Relaxed structures: Ag(111) on W-ended WC(0001) (tungsten carbide structure)

The metal film is strained to fit the substrate, and the learned potential PET-MAD placed it. DFT then relaxed the substrate's upper half and the film's two nearest planes, with the rest of the film rigid.

The substrate's slab alone (21 C and 21 W atoms), relaxed in r2SCAN+rVV10:
42
Lattice="-7.2667 2.5173 0 -5.8134 -5.0345 0 0 0 27.4356" pbc="T T F"
C -7.273 -4.195 5.5
C -11.633 -1.677 5.5
C -8.727 -1.677 5.5
C -5.82 -1.677 5.5
C -2.913 -1.677 5.5
C -7.273 0.84 5.5
C -4.367 0.84 5.5
W -10.177 -2.516 6.59
W -7.27 -2.516 6.59
W -4.363 -2.516 6.59
W -8.723 0.001 6.59
W -5.817 0.001 6.59
W -2.91 0.001 6.59
W -0.003 0.001 6.59
C -7.267 -4.196 8.089
C -11.627 -1.678 8.089
C -8.72 -1.678 8.089
C -5.813 -1.678 8.089
C -2.907 -1.678 8.089
C -7.267 0.839 8.089
C -4.36 0.839 8.089
W -10.175 -2.518 9.461
W -7.268 -2.518 9.461
W -4.362 -2.518 9.461
W -8.722 -0.001 9.461
W -5.815 -0.001 9.461
W -2.908 -0.001 9.461
W -0.002 -0.001 9.461
C -7.268 -4.196 10.905
C -11.628 -1.679 10.905
C -8.721 -1.679 10.905
C -5.815 -1.679 10.905
C -2.908 -1.679 10.905
C -7.268 0.839 10.905
C -4.361 0.839 10.905
W -10.175 -2.519 12.26
W -7.269 -2.519 12.26
W -4.362 -2.519 12.26
W -8.722 -0.002 12.26
W -5.815 -0.002 12.26
W -2.909 -0.001 12.26
W -0.002 -0.001 12.26

The strained film alone (28 Ag atoms), relaxed in r2SCAN+rVV10:
28
Lattice="-7.2667 2.5173 0 -5.8134 -5.0345 0 0 0 27.4356" pbc="T T F"
Ag -6.709 -4.043 14.607
Ag -4.01 -2.964 14.607
Ag -8.993 -2.245 14.607
Ag -6.294 -1.166 14.607
Ag -3.595 -0.087 14.607
Ag -8.578 0.632 14.607
Ag -5.879 1.711 14.607
Ag -8.369 -3.795 16.931
Ag -5.67 -2.716 16.931
Ag -10.653 -1.997 16.931
Ag -2.971 -1.637 16.932
Ag -7.954 -0.918 16.931
Ag -5.255 0.161 16.931
Ag -7.539 1.959 16.931
Ag -5.05 -4.25 19.242
Ag -10.033 -3.531 19.242
Ag -7.334 -2.452 19.242
Ag -4.635 -1.374 19.242
Ag -9.618 -0.654 19.242
Ag -1.936 -0.295 19.242
Ag -6.919 0.424 19.242
Ag -6.711 -4.011 21.595
Ag -4.012 -2.932 21.595
Ag -8.995 -2.213 21.595
Ag -6.296 -1.134 21.595
Ag -3.597 -0.055 21.595
Ag -8.58 0.664 21.595
Ag -5.881 1.743 21.595
